Relaxed surfaces of InGa3Ge2S2 (P2221)

Miller indices refer to the conventional cell with roughly a = 5.7 Å, b = 5.7 Å, c = 11.6 Å. A slab's termination, or an adsorbate's site, needn't be the most stable one. Unless it was free, the lattice is the bulk crystal's, which may come from another functional.

A (110) slab (18 Ga, 12 Ge, 6 In and 12 S atoms), relaxed in r2SCAN with the first 16 atoms held:
48
Lattice="8.0443 0 0 0 11.5945 0 0 0 24.5391" pbc="T T F"
In 0.058 0 11.239
Ga 4.127 5.797 11.192
S 2.155 7.322 11.219
Ge 6.019 7.303 11.23
Ga 4.023 0 11.297
Ge 2.131 1.506 11.258
S 5.995 1.525 11.27
In 0.047 5.797 11.25
Ga 2.055 2.899 13.234
S 4.113 4.272 13.164
Ga 6.066 8.696 13.223
Ge 4.074 10.089 13.188
Ga 6.132 2.899 13.288
Ge 0.081 4.292 13.323
Ga 2.099 8.696 13.277
S 0.041 10.07 13.347
Ge 1.993 7.683 6.739
Ge 6.313 1.863 6.776
S 6.14 7.3 7.325
S 1.935 1.524 7.359
In 3.873 6.084 7.526
In 4.244 0.496 7.621
Ga 7.966 0.335 7.697
Ga 0.178 6.338 7.69
Ga 6.048 2.858 9.069
S 0.08 4.318 9.058
Ga 2.028 8.634 9.078
Ge 0.034 10.048 9.17
Ga 2.078 2.907 9.276
Ge 4.077 4.265 9.306
Ga 6.085 8.699 9.26
S 4.058 10.09 9.254
Ga 0.11 5.806 15.219
Ge 2.031 7.244 15.2
In 4.115 0.004 15.289
Ge 6.207 1.483 15.253
S 2.012 1.551 15.338
S 6.204 7.31 15.277
In 4.088 5.702 15.454
Ga 0.037 11.559 15.462
Ga 1.989 9.022 16.807
Ga 6.3 9.174 16.815
Ga 6.049 3.251 16.864
Ga 2.212 3.406 16.857
S 0.089 4.415 17.183
S 4.133 9.938 17.309
Ge 0.198 10.457 17.703
Ge 4.201 4.52 17.87

A (011) slab (36 Ga, 24 Ge, 12 In and 24 S atoms), relaxed in r2SCAN:
96
Lattice="11.3389 0 0 0 12.9228 0 0 0 29.7006" pbc="T T F"
S 9.502 8.667 7.642
In 6.586 12.084 7.62
S 7.156 1.745 7.929
S 4.355 8.447 7.894
S 0.71 1.251 8.414
Ga 8.979 10.811 8.353
In 7.065 8.111 8.625
Ga 5.777 3.324 8.793
Ga 0.29 3.535 8.947
Ge 1.595 5.65 8.992
Ga 3.197 10.078 8.957
Ge 4.235 12.229 8.952
Ge 6.463 5.629 9.112
Ga 4.095 6.473 9.092
Ge 10.249 12.725 9.247
In 11.211 7.678 9.375
Ga 2.664 1 9.773
Ga 8.525 1.446 9.784
Ge 3.873 3.076 10.26
Ge 9.646 3.521 10.301
Ge 7.464 10.104 10.277
Ge 1.314 9.609 10.375
Ga 5.603 11.577 10.889
Ga 8.139 5.317 10.979
Ga 0.055 11.584 11.081
Ga 2.577 5.027 11.155
S 7.119 0.551 11.622
S 9.77 7.065 11.603
S 4.007 6.944 11.697
S 1.447 0.467 11.827
Ga 8.466 9.042 12.202
In 5.471 2.462 12.256
In 11.128 2.546 12.264
Ga 2.617 8.851 12.286
S 4.054 10.923 12.795
S 6.979 4.501 12.941
S 9.824 11.015 12.889
S 1.327 4.485 13.073
Ga 5.548 6.414 13.549
Ga 11.206 6.424 13.571
Ga 8.395 12.886 13.599
Ga 2.772 12.79 13.737
Ge 7.064 8.256 14.029
Ge 1.325 8.248 14.227
Ge 4.083 1.812 14.331
Ge 9.776 1.81 14.308
Ga 8.452 3.79 14.785
In 5.591 10.218 14.755
Ga 2.782 3.77 14.916
In 11.261 10.266 14.946
Ge 9.752 5.748 15.37
Ge 4.107 5.75 15.392
Ge 6.994 12.235 15.473
Ge 1.394 12.227 15.672
Ga 8.442 7.693 15.963
Ga 5.536 1.136 16.13
Ga 2.725 7.597 16.102
Ga 11.217 1.147 16.151
S 6.996 3.075 16.627
S 1.309 3.059 16.759
S 4.154 9.468 16.811
S 9.723 9.561 16.905
In 5.458 5.015 17.437
In 11.14 5.098 17.444
Ga 8.286 11.632 17.415
Ga 2.797 11.441 17.499
S 7.117 7.093 17.874
S 9.676 0.616 18.004
S 4.1 0.495 18.098
S 1.45 7.009 18.078
Ga 8.247 2.533 18.545
Ga 5.724 8.9 18.62
Ga 2.469 2.244 18.722
Ga 11.273 8.906 18.812
Ge 6.983 10.874 19.325
Ge 3.976 4.039 19.4
Ge 9.542 4.484 19.441
Ge 1.794 10.38 19.423
Ga 2.855 6.114 19.916
Ga 8.333 6.56 19.927
In 5.541 12.805 20.326
Ge 4.58 7.758 20.453
Ga 9.765 1.087 20.608
Ge 0.793 1.931 20.589
Ge 7.265 1.91 20.708
Ge 9.905 8.254 20.748
Ga 8.867 10.405 20.744
Ga 5.959 4.025 20.753
Ga 0.107 4.236 20.907
In 1.395 12.372 21.075
S 6.379 6.309 21.286
Ga 3.309 9.672 21.347
S 1.487 5.815 21.772
S 10.024 12.036 21.807
In 0.916 8.4 22.081
S 3.832 11.817 22.058

A (102) slab (18 Ga, 12 Ge, 6 In and 12 S atoms), relaxed in r2SCAN with the first 16 atoms held:
48
Lattice="5.7068 0 0 0 16.2174 0 0 0 24.5975" pbc="T T F"
S 4.233 12.392 11.223
Ga 2.884 2.253 11.335
Ge 4.222 4.266 11.269
Ga 2.823 10.362 11.335
Ga 2.853 14.468 11.282
Ge 4.222 0.24 11.401
Ga 2.853 6.256 11.388
S 4.233 8.331 11.447
Ge 1.484 10.34 13.349
Ga 5.66 0.271 13.362
S 1.474 2.187 13.368
In 0 4.331 13.356
Ge 1.484 6.419 13.374
Ga 0.047 8.38 13.362
In 0 12.428 13.367
S 1.474 14.573 13.356
Ge 4.364 8.253 6.712
Ge 4.618 4.226 6.875
S 4.125 0.13 7.179
S 4.366 12.384 7.355
Ga 3.272 6.244 7.64
Ga 3.19 10.185 7.678
Ga 3.316 2.355 7.771
Ga 3.201 14.307 7.848
In 5.63 8.241 9.063
Ga 5.552 4.283 9.202
In 5.689 0.233 9.287
S 1.483 2.317 9.316
Ge 1.448 10.323 9.32
Ga 0.049 12.289 9.274
S 1.481 6.147 9.352
Ge 1.368 14.3 9.355
Ge 4.207 0.358 15.338
S 4.221 8.445 15.3
Ga 2.849 10.443 15.327
Ge 4.115 12.488 15.421
Ga 2.885 14.559 15.421
S 4.252 4.376 15.522
Ga 2.685 6.355 15.504
Ga 2.835 2.344 15.664
Ga 0.333 12.509 16.804
In 0.425 8.264 17.002
In 0.32 0.521 17.127
Ga 0.476 4.357 17.067
S 1.512 10.605 17.343
S 1.51 14.371 17.335
Ge 1.8 2.487 17.922
Ge 1.851 6.287 17.87

A (012) slab (18 Ga, 12 Ge, 6 In and 12 S atoms), relaxed in r2SCAN with the first 16 atoms held:
48
Lattice="5.6695 0 0 0 16.2697 0 0 0 24.6157" pbc="T T F"
Ga 0 3.918 11.237
S 1.5 10.127 11.239
Ge 1.455 1.987 11.26
S 1.5 5.886 11.278
In 5.661 8.007 11.259
Ga 0 12.096 11.281
Ge 1.455 14.027 11.257
In 0.008 16.142 11.259
S 4.17 3.928 13.206
Ge 4.214 12.042 13.212
Ga 2.761 1.874 13.292
Ga 2.835 5.974 13.326
Ga 2.909 10.009 13.292
Ga 2.835 14.043 13.259
Ge 4.214 7.975 13.373
S 4.17 16.089 13.379
Ge 1.815 9.944 6.741
Ge 1.792 14.241 6.779
S 1.548 1.828 7.236
S 1.569 6.087 7.243
In 0.408 12.042 7.408
Ga 0.397 8.195 7.632
In 0.342 3.995 7.722
Ga 0.456 16.019 7.72
Ga 2.794 10.108 9.035
Ge 4.195 8.101 9.121
Ga 2.635 14.042 9.122
S 4.178 16.203 9.11
Ga 2.912 6.062 9.184
Ga 2.819 1.899 9.256
S 4.216 12.088 9.3
Ge 4.078 3.96 9.361
Ge 1.438 1.694 15.321
Ge 1.348 6 15.266
Ga 5.666 7.981 15.299
S 1.463 9.896 15.324
S 1.497 14.103 15.292
In 0.01 3.819 15.416
In 5.489 12.041 15.484
Ga 5.652 16.03 15.53
Ga 3.173 5.915 16.786
Ga 3.211 1.634 16.942
Ga 3.262 10.053 16.909
Ga 3.267 14.094 17.025
S 4.318 7.905 17.319
S 4.114 3.938 17.443
Ge 4.586 16.051 17.783
Ge 4.356 11.993 17.932
